Relaxed structures: Pnma LaScO3(100) on Amm2 BaTiO3(010)

1 cell of LaScO3(100) on 2 of BaTiO3(010), with [001] along [001]; the film is strained by +0.2% and −1.7% in the plane and +0.7% along its normal. The learned potential PET-MAD placed the film on the substrate, for up to three pairs of terminations. DFT then relaxed up to 6 Å on each side of the interface, with the rest of the substrate held and the rest of the film rigid, and the same atoms of each slab alone.

The strained slab of Pnma LaScO3(100) alone (14 La, 42 O and 14 Sc atoms), relaxed in r2SCAN+rVV10:
70
Lattice="0 5.6833 0 -7.9432 0 0 0 0 33.6" pbc="T T F"
O -5.834 3.831 7.194
O -2.101 3.831 7.194
O -3.967 0.62 7.783
La -7.939 3.043 7.912
Sc -5.857 5.614 8.119
Sc -2.077 5.614 8.119
O -7.939 5.423 8.172
La -3.967 2.899 8.26
O -6.322 1.733 9.247
O -1.612 1.733 9.247
O -5.569 4.663 9.848
O -2.366 4.663 9.848
La -7.939 0.202 10.677
O -3.967 2.384 10.791
Sc -5.943 2.926 10.962
Sc -1.991 2.926 10.961
O -7.939 3.497 11.065
La -3.968 0.057 11.278
O -6.368 1.278 12.177
O -1.568 1.279 12.177
O -5.538 4.104 12.694
O -2.394 4.104 12.695
La -7.939 2.891 13.616
O -3.969 0.676 13.688
Sc -5.953 0.105 13.883
Sc -1.98 0.105 13.882
La -3.965 3.003 14.147
O -7.937 5.222 14.079
O -6.361 1.793 15.067
O -1.563 1.792 15.065
O -5.539 4.634 15.611
O -2.396 4.632 15.608
La -7.936 0.165 16.532
O -3.965 2.381 16.599
Sc -5.951 2.948 16.794
Sc -1.979 2.948 16.793
O -7.941 3.519 16.989
La -3.967 0.047 17.059
O -6.37 1.262 17.983
O -1.566 1.261 17.983
O -5.538 4.104 18.518
O -2.394 4.104 18.519
La -7.939 2.891 19.441
O -3.969 0.676 19.513
Sc -5.953 0.105 19.708
Sc -1.98 0.105 19.707
O -7.937 5.222 19.904
La -3.965 3.003 19.972
O -6.361 1.793 20.891
O -1.563 1.792 20.89
O -5.539 4.634 21.436
O -2.396 4.632 21.433
La -7.936 0.156 22.311
O -3.966 2.399 22.489
Sc -5.962 2.975 22.631
Sc -1.971 2.974 22.632
O -7.939 3.522 22.823
La -3.966 0.01 22.91
O -6.347 1.23 23.742
O -1.585 1.226 23.738
O -5.565 4.155 24.345
O -2.366 4.155 24.344
La -7.937 2.995 25.348
O -3.966 0.504 25.392
Sc -6.049 0.28 25.462
Sc -1.884 0.281 25.46
La -3.966 2.847 25.69
O -7.937 5.27 25.809
O -6.069 2.067 26.402
O -1.864 2.068 26.398
